Relaxed crystal structures

CaYO2(O2) (Cm), relaxed in r2SCAN:
{"group": "Cm", "cell": {"a": 6.779, "b": 3.711, "c": 6.678, "beta": 96.44}, "sites": [["Ca", "2a", 0, 0, 0], ["Y", "2a", 0.3694, 0, 0.4048], ["O", "2a", 0.0413, 0, 0.3717], ["O", "2a", 0.3343, 0, 0.0804], ["O", "2a", 0.598, 0, 0.7319], ["O", "2a", 0.7768, 0, 0.6678]]}

Lu2V2O7 (I-4m2), relaxed in PBEsol:
{"group": "I-4m2", "cell": {"a": 7.005, "c": 9.93}, "sites": [["Lu", "8i", 0.2372, 0, 0.8613], ["V", "8i", 0.252, 0, 0.3773], ["O", "2a", 0, 0, 0], ["O", "2c", 0, 0.5, 0.25], ["O", "4e", 0, 0, 0.2854], ["O", "4f", 0, 0.5, 0.5724], ["O", "8g", 0.305, 0.305, 0], ["O", "8h", 0.2854, 0.7854, 0.25]]}

LiMnCl3 (R-3), relaxed in r2SCAN:
{"group": "R-3", "cell": {"a": 6.364, "c": 17.547}, "sites": [["Li", "6c", 0, 0, 0.1474], ["Mn", "6c", 0, 0, 0.343], ["Cl", "18f", 0.0073, 0.318, 0.251]]}

LiMnCl3 (C2/m), relaxed in r2SCAN:
{"group": "C2/m", "cell": {"a": 6.308, "b": 11.173, "c": 6.304, "beta": 109.2}, "sites": [["Mn", "4g", 0, 0.1625, 0], ["Li", "4h", 0, 0.3373, 0.5], ["Cl", "4i", 0.2396, 0, 0.2428], ["Cl", "8j", 0.2533, 0.3175, 0.2473]]}

EuSnI4 (P2/m), relaxed in r2SCAN:
{"group": "P2/m", "cell": {"a": 7.25, "b": 4.623, "c": 8.056, "beta": 90.27}, "sites": [["Eu", "1a", 0, 0, 0], ["Sn", "1f", 0, 0.5, 0.5], ["I", "2m", 0.2484, 0, 0.3376], ["I", "2n", 0.251, 0.5, 0.829]]}

EuSnI4 (P2/c), relaxed in r2SCAN:
{"group": "P2/c", "cell": {"a": 7.343, "b": 9.061, "c": 8.056, "beta": 90.41}, "sites": [["Eu", "2e", 0, 0.8585, 0.25], ["Sn", "2f", 0.5, 0.3649, 0.25], ["I", "4g", 0.255, 0.3929, 0.5747], ["I", "4g", 0.2494, 0.113, 0.0809]]}

NiHfF6 (R-3), relaxed in r2SCAN:
{"group": "R-3", "cell": {"a": 5.293, "c": 13.904}, "sites": [["Ni", "3a", 0, 0, 0], ["Hf", "3b", 0, 0, 0.5], ["F", "18f", -0.0017, 0.3938, 0.25]]}
